Relaxed surfaces of NbGaGe (Fdd2)

Miller indices refer to the conventional cell with roughly a = 5.1 Å, b = 8.9 Å, c = 8.6 Å. A slab's termination, or an adsorbate's site, needn't be the most stable one. Unless it was free, the lattice is the bulk crystal's, which may come from another functional.

A (110) slab (8 Ga, 8 Ge and 8 Nb atoms), relaxed in RPBE:
24
Lattice="5.1953 0 0 0 8.7289 0 0 0 21.4985" pbc="T T F"
Ga 5.178 0.623 7.278
Ga 2.044 2.616 7.299
Ge 4.691 3.914 7.436
Ge 2.509 5.982 7.411
Nb 5.138 6.599 7.572
Nb 2.592 8.655 7.583
Nb 3.834 2.193 9.442
Nb 1.287 4.36 9.48
Ge 1.22 1.416 9.618
Ga 3.858 5.164 9.708
Ga 1.392 7.279 9.747
Ge 3.99 8.027 9.724
Ga 2.619 0.799 11.79
Ga 5.085 2.914 11.752
Ge 2.487 3.662 11.775
Ge 0.061 5.781 11.881
Nb 5.19 8.724 12.018
Nb 2.643 6.557 12.057
Nb 1.338 2.235 13.927
Nb 3.885 4.291 13.916
Ge 3.968 1.618 14.087
Ge 1.786 8.278 14.062
Ga 1.299 4.988 14.22
Ga 4.433 6.981 14.199

A (110) slab with H added as an adsorbate (8 Ga, 8 Ge, 1 H and 8 Nb atoms), relaxed in RPBE with the first 12 atoms held:
25
Lattice="5.1953 0 0 0 8.7289 0 0 0 21.4985" pbc="T T F"
Ga 5.178 0.623 6.028
Ga 2.044 2.616 6.049
Ge 4.691 3.914 6.186
Ge 2.509 5.982 6.161
Nb 5.138 6.599 6.322
Nb 2.592 8.655 6.333
Nb 3.834 2.193 8.192
Nb 1.287 4.36 8.23
Ge 1.22 1.416 8.368
Ga 3.858 5.164 8.458
Ga 1.392 7.279 8.497
Ge 3.99 8.027 8.474
Ga 2.611 0.796 10.541
Ga 5.136 2.9 10.511
Ge 2.527 3.667 10.509
Ge 0.03 5.816 10.601
Nb 5.187 8.682 10.747
Nb 2.623 6.578 10.806
Ge 4.127 1.495 12.736
Nb 3.826 4.166 12.735
Nb 1.464 2.364 12.76
Ge 1.759 8.321 12.848
Ga 1.219 5.122 12.886
Ga 4.35 6.957 12.99
H 2.537 3.455 13.996

A (110) slab with H added as an adsorbate (8 Ga, 8 Ge, 1 H and 8 Nb atoms), relaxed in RPBE with the first 12 atoms held:
25
Lattice="5.1953 0 0 0 8.7289 0 0 0 21.4985" pbc="T T F"
Ga 5.178 0.623 6.028
Ga 2.044 2.616 6.049
Ge 4.691 3.914 6.186
Ge 2.509 5.982 6.161
Nb 5.138 6.599 6.322
Nb 2.592 8.655 6.333
Nb 3.834 2.193 8.192
Nb 1.287 4.36 8.23
Ge 1.22 1.416 8.368
Ga 3.858 5.164 8.458
Ga 1.392 7.279 8.497
Ge 3.99 8.027 8.474
Ga 2.625 0.791 10.533
Ga 5.114 2.884 10.49
Ge 2.516 3.655 10.534
Ge 0.07 5.769 10.605
Nb 2.646 6.542 10.804
Nb 0.01 8.718 10.775
Nb 1.326 2.182 12.669
Nb 3.863 4.302 12.726
Ge 3.948 1.614 12.813
Ge 1.818 8.23 12.801
Ga 4.457 6.973 12.923
Ga 1.291 4.95 13.007
H 2.851 5.137 14.073
